Relaxed surfaces of Y5Ge3 (P63/mcm)

Miller indices refer to the conventional cell with roughly a = 8.5 Å, c = 6.4 Å. A slab's termination, or an adsorbate's site, needn't be the most stable one. Unless it was free, the lattice is the bulk crystal's, which may come from another functional.

A (11-22) slab (30 Ge and 50 Y atoms), relaxed in r2SCAN+rVV10:
80
Lattice="10.6251 0 0 0 14.6774 0 0 0 26.9884" pbc="T T F"
Ge 10.586 0 7.97
Y 5.118 1.81 8.092
Y 5.118 12.867 8.092
Y 1.3 2.56 8.189
Ge 9.65 4.485 8.242
Y 6.728 4.907 8.211
Y 6.728 9.77 8.211
Ge 9.65 10.192 8.242
Y 1.3 12.118 8.189
Y 9.733 7.339 8.449
Y 3.909 7.339 8.526
Ge 3.777 4.383 8.662
Ge 3.777 10.294 8.662
Ge 3.054 0 8.988
Y 8.623 1.803 9.061
Y 8.623 12.874 9.061
Ge 6.887 7.339 9.898
Y 1.553 5.499 10.268
Y 1.553 9.178 10.268
Ge 6.361 2.895 10.648
Ge 6.361 11.783 10.648
Y 0.61 0 10.884
Y 6.171 0 11.032
Y 3.299 2.357 10.95
Y 8.577 4.958 10.969
Y 8.577 9.72 10.969
Y 3.299 12.32 10.95
Ge 0.314 2.9 11.168
Ge 0.314 11.777 11.168
Y 5.155 5.54 11.523
Y 5.155 9.137 11.523
Ge 10.36 7.339 11.666
Ge 3.677 0 12.821
Y 8.858 1.781 12.857
Y 8.858 12.896 12.857
Ge 2.994 4.453 13.171
Ge 2.994 10.225 13.171
Y 2.677 7.339 13.363
Y 5.313 2.547 13.494
Y 0 4.868 13.494
Y 0 9.809 13.494
Y 5.313 12.13 13.494
Y 7.948 7.339 13.625
Ge 7.631 4.453 13.818
Ge 7.631 10.225 13.818
Y 1.767 1.781 14.131
Y 1.767 12.896 14.131
Ge 6.949 0 14.168
Ge 0.265 7.339 15.323
Y 5.47 5.54 15.466
Y 5.47 9.137 15.466
Ge 10.311 2.9 15.82
Ge 10.311 11.777 15.82
Y 4.454 0 15.957
Y 7.326 2.357 16.038
Y 2.048 4.958 16.019
Y 2.048 9.72 16.019
Y 7.326 12.32 16.038
Y 10.015 0 16.104
Ge 4.264 2.895 16.341
Ge 4.264 11.783 16.341
Y 9.073 5.499 16.72
Y 9.073 9.178 16.72
Ge 3.739 7.339 17.09
Y 2.002 1.803 17.927
Y 2.002 12.874 17.927
Ge 7.571 0 18.001
Ge 6.848 4.383 18.326
Ge 6.848 10.294 18.326
Y 0.892 7.339 18.539
Y 6.716 7.339 18.462
Ge 0.976 4.485 18.747
Ge 0.976 10.192 18.747
Y 9.325 2.56 18.799
Y 3.897 4.907 18.777
Y 3.897 9.77 18.777
Y 9.325 12.118 18.799
Y 5.507 1.81 18.896
Y 5.507 12.867 18.896
Ge 0.039 0 19.018

A (10-10) slab (12 Ge and 20 Y atoms), relaxed in r2SCAN+rVV10 with the first 12 atoms held:
32
Lattice="6.4097 0 0 0 8.474 0 0 0 28.1954" pbc="T T F"
Ge 1.602 2.571 12.103
Ge 4.807 5.903 12.103
Y 0 0 12.542
Y 3.205 0 12.542
Y 4.807 3.208 13.207
Y 1.602 5.266 13.207
Ge 4.807 0.905 14.989
Y 1.602 2.179 14.989
Y 4.807 6.295 14.989
Ge 1.602 7.569 14.989
Y 4.807 3.208 16.771
Y 1.602 5.266 16.771
Y 4.807 2.465 7.556
Y 1.602 6.009 7.556
Ge 1.602 3.214 7.78
Ge 4.807 5.26 7.78
Y 1.602 1.047 9.48
Y 4.807 7.427 9.48
Y 0 4.237 10.132
Y 3.205 4.237 10.132
Ge 4.807 1.651 10.415
Ge 1.602 6.823 10.415
Y 0 0 17.454
Y 3.205 0 17.454
Ge 1.602 2.581 17.846
Ge 4.807 5.893 17.846
Ge 4.807 1.615 19.632
Ge 1.602 6.859 19.632
Y 0 4.237 19.854
Y 3.205 4.237 19.854
Y 1.602 1.136 20.403
Y 4.807 7.338 20.403

A (21-31) slab (30 Ge and 50 Y atoms), relaxed in r2SCAN+rVV10:
80
Lattice="10.6251 0 0 4.3542 14.7373 0 0 0 27.299" pbc="T T F"
Ge 9.522 13.095 7.905
Y 10.853 2.807 8.01
Y 7.151 3.222 7.956
Y 5.868 8.641 8.103
Y 11.088 10.809 8.407
Y 12.01 14.595 8.417
Y 3.015 0.144 8.549
Ge 11.94 5.443 8.546
Ge 8.81 8.734 8.508
Ge 6.012 5.791 8.629
Y 3.695 3.848 8.752
Y 8.993 5.797 8.822
Ge 2.962 9.317 8.812
Y 4.187 12.041 9.05
Y 7.649 11.293 9.38
Ge 5.477 1.544 9.536
Y 11.147 7.79 10.142
Ge 8.982 2.947 10.249
Y 3.926 6.997 10.438
Ge 12.79 13.134 10.843
Y 9.757 13.358 10.789
Y 10.728 0.697 10.902
Ge 5.296 9.959 10.878
Ge 6.699 13.589 11.13
Y 11.787 4.397 11.171
Y 6.501 4.51 11.191
Y 7.611 8.17 11.222
Ge 9.958 10.41 11.229
Y 12.902 10.177 11.553
Y 7.241 1.068 11.846
Y 3.703 1.887 11.763
Ge 9.346 5.962 11.994
Ge 12.775 7.287 12.744
Y 4.482 12.218 12.707
Y 7.939 11.426 13.057
Y 9.229 3.133 13.297
Y 3.921 5.13 13.543
Ge 1.611 2.851 13.61
Y 5.083 8.822 13.606
Ge 9.327 14.518 13.555
Ge 9.502 0.144 13.689
Ge 6.14 3.215 13.744
Y 10.384 8.91 13.693
Y 11.546 12.602 13.756
Y 6.238 14.6 14.002
Y 7.528 6.307 14.242
Y 10.984 5.514 14.592
Ge 13.317 10.446 14.555
Ge 6.121 11.77 15.305
Y 7.41 1.108 15.536
Y 3.871 1.927 15.453
Y 2.565 7.555 15.746
Ge 5.509 7.323 16.07
Y 7.855 9.563 16.077
Y 8.966 13.222 16.108
Y 14.305 13.335 16.128
Ge 8.768 4.144 16.169
Y 11.009 2.299 16.397
Ge 10.17 7.774 16.421
Y 5.71 4.374 16.51
Ge 2.677 4.599 16.456
Y 11.541 10.736 16.861
Ge 2.131 0.049 17.05
Y 4.32 9.942 17.157
Ge 5.636 1.451 17.763
Y 7.818 6.44 17.919
Y 11.28 5.691 18.249
Ge 12.505 8.416 18.487
Y 6.474 11.935 18.477
Y 11.772 13.885 18.547
Y 8.097 2.851 18.75
Ge 9.455 11.942 18.67
Ge 6.657 8.998 18.791
Ge 14.152 12.289 18.753
Y 3.456 3.137 18.882
Y 4.379 6.923 18.892
Y 9.599 9.092 19.196
Y 0.26 0.188 19.289
Y 8.315 14.511 19.343
Ge 5.945 4.637 19.394

A (10-12) slab (24 Ge and 40 Y atoms), relaxed in r2SCAN+rVV10:
64
Lattice="8.474 0 0 0 16.016 0 0 0 26.4208" pbc="T T F"
Ge 1.445 0.656 7.864
Ge 2.792 8.664 7.864
Y 0.153 3.153 8.23
Y 4.084 11.161 8.23
Y 5.396 7.825 8.288
Y 7.316 15.833 8.288
Ge 7.605 6.041 8.855
Ge 5.106 14.049 8.855
Y 4.063 1.028 9.029
Y 0.174 9.036 9.029
Y 2.099 6.213 9.053
Y 2.138 14.221 9.053
Y 5.329 4.491 9.753
Y 7.382 12.499 9.753
Ge 2.588 3.515 10.008
Ge 1.649 11.523 10.008
Ge 6.744 1.967 10.333
Ge 5.967 9.975 10.333
Y 1.001 1.013 11.02
Y 3.236 9.021 11.02
Y 8.468 4.418 11.29
Y 4.243 12.426 11.29
Ge 0.929 7.368 11.705
Y 6.371 7.381 11.736
Ge 3.308 15.376 11.705
Y 6.34 15.388 11.736
Y 4.25 2.19 12.2
Y 8.461 10.198 12.2
Y 3.204 5.735 12.469
Y 1.033 13.743 12.469
Ge 5.908 4.725 12.882
Ge 6.803 12.733 12.882
Ge 1.671 3.283 13.539
Ge 2.566 11.291 13.539
Y 7.441 2.273 13.952
Y 5.27 10.281 13.952
Y 0.013 5.818 14.221
Y 4.224 13.826 14.221
Y 2.134 0.627 14.685
Ge 5.166 0.64 14.716
Y 2.103 8.635 14.685
Ge 7.545 8.648 14.716
Y 4.231 3.59 15.131
Y 0.006 11.598 15.131
Y 5.238 6.995 15.401
Y 7.473 15.003 15.401
Ge 2.507 6.041 16.088
Ge 1.73 14.049 16.088
Ge 6.825 4.493 16.413
Ge 5.886 12.501 16.413
Y 1.092 3.517 16.668
Y 3.145 11.525 16.668
Y 6.336 1.795 17.368
Y 8.3 6.98 17.392
Y 6.375 9.803 17.368
Y 4.411 14.988 17.392
Ge 3.368 1.967 17.566
Ge 0.869 9.974 17.566
Y 1.158 0.183 18.133
Y 3.079 8.191 18.133
Y 4.39 4.855 18.191
Y 8.321 12.863 18.191
Ge 5.682 7.352 18.557
Ge 7.029 15.36 18.557

A (22-41) slab (36 Ge and 60 Y atoms), relaxed in r2SCAN+rVV10:
96
Lattice="14.6774 0 0 7.3387 13.5015 0 0 0 27.3689" pbc="T T F"
Y 11.942 1.119 8.011
Y 14.681 9.261 8.047
Ge 17.482 9.69 7.962
Ge 11.909 9.822 7.959
Y 16.649 12.4 7.981
Y 12.463 12.682 8.176
Ge 14.714 6.213 8.453
Y 16.775 4.093 8.621
Y 12.511 4.351 8.662
Ge 14.509 2.224 8.867
Y 5.413 9.573 9.125
Y 9.316 9.663 9.142
Y 7.389 12.784 9.372
Ge 4.538 2.406 9.684
Ge 10.197 2.546 9.711
Y 17.178 7.316 9.664
Y 12.2 7.416 9.669
Ge 19.123 12.371 9.653
Ge 10.198 12.445 9.807
Y 7.353 2.069 10.039
Y 5.438 5.421 10.028
Y 9.237 5.56 10.092
Ge 14.677 12.331 10.129
Y 12.422 10.413 10.787
Y 16.967 10.385 10.786
Ge 14.685 8.506 11.028
Y 1.879 1.776 11.107
Y 12.899 1.903 11.274
Y 14.676 5.3 11.327
Y 9.823 0.04 11.517
Ge 2.899 4.956 11.532
Y 4.895 0.003 11.631
Ge 11.776 5.03 11.587
Ge 19.158 8.446 11.703
Ge 10.204 8.456 11.729
Y 7.342 8.222 11.976
Ge 7.346 4.958 12.222
Y 20.204 11.638 12.22
Y 9.13 11.63 12.255
Y 5.001 3.039 12.672
Y 9.699 3.056 12.688
Ge 7.37 1.177 12.926
Y 16.485 7.935 13.208
Y 12.881 7.998 13.251
Y 14.684 11.376 13.292
Ge 11.804 11.164 13.65
Ge 17.58 11.222 13.625
Ge 11.775 0.95 13.744
Ge 2.873 1.008 13.719
Y 4.843 6.08 13.65
Y 9.834 6.092 13.719
Y 14.671 0.796 14.077
Y 16.474 4.174 14.118
Y 12.87 4.237 14.161
Ge 7.307 10.995 14.443
Y 4.978 9.116 14.681
Y 9.677 9.133 14.697
Y 5.548 0.542 15.114
Y 9.151 0.533 15.149
Ge 7.331 7.213 15.146
Y 7.335 3.95 15.393
Ge 4.473 3.715 15.64
Ge 10.196 3.726 15.665
Y 9.783 12.169 15.738
Ge 17.579 7.141 15.782
Ge 11.779 7.215 15.837
Y 19.531 12.131 15.851
Y 14.679 6.872 16.042
Y 16.456 10.269 16.095
Ge 14.67 3.665 16.341
Y 12.798 10.395 16.262
Y 2.255 1.759 16.582
Y 12.388 1.787 16.583
Ge 7.339 13.343 17.24
Y 5.44 6.612 17.276
Y 9.239 6.751 17.341
Y 7.325 10.103 17.33
Ge 11.818 13.228 17.562
Y 17.155 4.756 17.7
Y 12.177 4.856 17.705
Ge 19.158 9.626 17.658
Ge 10.139 9.766 17.685
Ge 17.57 13.302 17.716
Y 14.628 12.889 17.996
Y 5.361 2.509 18.227
Y 9.264 2.599 18.244
Ge 14.846 9.948 18.502
Y 16.844 7.821 18.707
Y 12.58 8.079 18.748
Ge 14.641 5.958 18.916
Y 9.553 12.991 19.193
Y 14.674 2.91 19.322
Ge 2.768 2.35 19.41
Ge 11.873 2.481 19.407
Y 17.412 11.053 19.358
Y 20.045 13.273 19.388

A (21-32) slab (30 Ge and 50 Y atoms), relaxed in r2SCAN+rVV10:
80
Lattice="10.6251 0 0 2.8917 17.8874 0 0 0 26.2345" pbc="T T F"
Ge 4.622 12.807 7.931
Y 5.731 7.45 8.209
Y 5.491 1.758 8.43
Y 6.706 10.854 8.443
Y 6.648 14.62 8.495
Y 3.131 10.491 8.571
Ge 8.532 16.74 8.579
Ge 8.108 2.797 8.833
Ge 6.095 4.688 9.101
Y 9.004 5.544 9.149
Y 10.249 14.369 9.231
Y 3.101 15.02 9.315
Ge 8.261 8.494 9.39
Y 10.173 10.722 9.732
Ge 1.15 5.278 9.859
Y 2.724 0.063 9.964
Y 7.974 0.055 9.975
Ge 12.388 12.574 10.282
Y 10.502 2.652 10.434
Y 3.585 3.747 10.416
Ge 8.009 12.807 10.414
Y 2.975 7.31 10.588
Ge 5.004 9.398 10.578
Y 4.991 12.389 10.858
Y 6.66 6.801 11.321
Ge 5.178 15.398 11.342
Ge 5.107 1.036 11.442
Y 8.218 15.781 11.418
Y 7.001 3.252 11.574
Y 10.211 7.825 11.577
Ge 11.209 15.667 11.809
Y 7.495 10.385 12.078
Y 2.075 10.431 12.2
Ge 9.082 5.164 12.312
Y 13.432 17.472 12.361
Ge 1.802 1.832 12.486
Y 9.973 12.964 12.616
Ge 4.432 5.49 12.736
Y 1.452 4.827 12.762
Y 2.87 13.903 12.767
Ge 1.839 7.837 13.499
Y 4.819 8.5 13.473
Y 6.292 17.311 13.467
Y 6.923 0.363 13.619
Ge 4.469 11.495 13.748
Ge 7.814 8.163 13.923
Y 6.356 13.742 13.873
Y 4.196 2.896 14.035
Y 9.401 2.942 14.156
Ge 8.579 15.547 14.425
Y 6.685 5.502 14.657
Y 9.895 10.075 14.66
Ge 11.789 12.29 14.793
Y 11.57 15.433 14.817
Y 10.236 6.525 14.914
Ge 3.985 15.816 14.892
Y 1.28 0.938 15.376
Y 3.296 6.017 15.647
Ge 1.267 3.928 15.657
Ge 8.887 0.519 15.821
Y 2.686 9.58 15.818
Y 6.394 10.674 15.801
Ge 4.508 0.752 15.952
Y 3.547 13.264 16.271
Y 8.922 13.271 16.259
Ge 5.121 8.048 16.375
Y 6.723 2.604 16.503
Ge 8.635 4.832 16.844
Y 6.062 16.194 16.919
Y 9.539 16.845 17.004
Y 7.892 7.783 17.086
Ge 10.801 8.639 17.134
Ge 8.788 10.53 17.402
Y 3.14 2.835 17.664
Ge 11.255 14.474 17.656
Y 13.139 16.594 17.74
Y 10.19 2.472 17.792
Y 11.405 11.568 17.805
Y 11.165 5.877 18.026
Ge 1.649 0.519 18.303

A (10-11) slab (18 Ge and 30 Y atoms), relaxed in r2SCAN+rVV10:
48
Lattice="8.474 0 0 4.237 9.7438 0 0 0 29.8521" pbc="T T F"
Y 5.274 3.18 7.969
Y 8.715 9.348 8.44
Ge 2.747 2.096 8.452
Ge 9.252 6.53 9.038
Y 8.7 3.565 9.075
Y 6.356 6.646 9.059
Ge 6.766 1.194 9.447
Y 3.188 5.27 10.043
Y 1.056 0.303 10.121
Ge 5.89 4.333 10.751
Y 4.208 1.683 11.032
Ge 7.617 8.566 11.208
Y 10.705 8.589 11.209
Ge 1.674 3.181 11.75
Y 8.46 5.637 11.76
Y 7.436 2.346 12.453
Y 5.29 7.384 12.514
Ge 11.044 6.523 13.224
Y 4.258 4.015 13.26
Y 2.028 1.119 13.793
Ge 5.126 1.116 13.818
Y 8.496 7.968 14.049
Ge 6.804 5.378 14.284
Y 11.676 9.427 14.868
Y 9.509 4.533 14.984
Ge 5.907 8.582 15.568
Y 4.215 5.992 15.803
Ge 3.348 3.1 16.034
Y 6.446 3.098 16.06
Y 4.216 0.202 16.592
Ge 10.141 7.437 16.628
Y 7.421 6.576 17.338
Y 1.038 1.871 17.399
Ge 6.8 1.035 18.102
Y 4.251 8.323 18.092
Ge 5.094 5.394 18.644
Y 10.48 5.371 18.643
Y 4.266 2.534 18.82
Ge 6.821 9.627 19.101
Y 7.418 3.913 19.731
Y 9.523 8.69 19.809
Ge 1.708 3.022 20.405
Y 8.248 0.652 20.777
Y 6.355 7.315 20.793
Ge 3.459 7.431 20.814
Ge 5.727 2.12 21.4
Y 3.996 4.612 21.412
Y 3.2 1.037 21.883

A (20-21) slab (24 Ge and 40 Y atoms), relaxed in r2SCAN+rVV10:
64
Lattice="8.474 0 0 4.237 14.7714 0 0 0 27.8057" pbc="T T F"
Ge 10.388 13.123 8.068
Y 4.687 14.058 8.059
Y 5.311 1.169 8.225
Y 6.589 5.379 8.484
Ge 9.351 4.997 8.597
Y 5.138 8.975 8.626
Y 8.644 10.281 8.714
Ge 6.035 11.686 8.933
Ge 2.635 0.933 9.263
Y 8.44 2.387 9.554
Y 3.223 4.031 9.756
Y 10.505 7.55 9.765
Ge 7.509 7.848 9.936
Y 11.696 11.477 10.044
Y 8.29 13.197 10.094
Ge 11.063 14.581 10.354
Ge 5.936 3.647 10.777
Y 8.577 5.11 11.372
Y 5.25 6.917 11.469
Y 6.327 10.622 11.598
Ge 9.351 10.673 11.576
Y 5.281 14.367 11.611
Y 4.391 1.183 11.764
Ge 1.706 2.685 12.123
Ge 2.56 6.47 12.459
Y 8.441 8.022 12.806
Y 3.201 9.619 12.986
Ge 7.569 13.348 13.103
Y 10.626 13.351 13.088
Y 7.473 2.35 13.196
Y 4.142 4.018 13.286
Ge 6.801 5.599 13.754
Ge 5.91 9.172 14.052
Y 8.569 10.753 14.52
Y 5.238 12.421 14.609
Y 2.085 1.42 14.718
Ge 5.142 1.423 14.703
Y 9.51 5.152 14.82
Y 4.27 6.749 14.999
Ge 10.151 8.301 15.347
Ge 11.005 12.087 15.683
Y 8.32 13.588 16.041
Y 7.431 0.404 16.195
Ge 3.36 4.098 16.23
Y 6.384 4.15 16.208
Y 7.461 7.854 16.337
Y 4.134 9.662 16.434
Ge 6.775 11.125 17.029
Ge 1.648 0.19 17.451
Y 4.421 1.574 17.712
Y 1.015 3.294 17.761
Ge 5.202 6.923 17.87
Y 2.206 7.222 18.041
Y 9.488 10.74 18.049
Y 4.271 12.385 18.252
Ge 10.076 13.839 18.543
Ge 6.676 3.085 18.872
Y 4.067 4.491 19.092
Y 7.573 5.797 19.18
Ge 3.36 9.775 19.208
Y 6.122 9.393 19.322
Y 7.4 13.603 19.581
Y 8.024 0.713 19.747
Ge 2.323 1.648 19.737
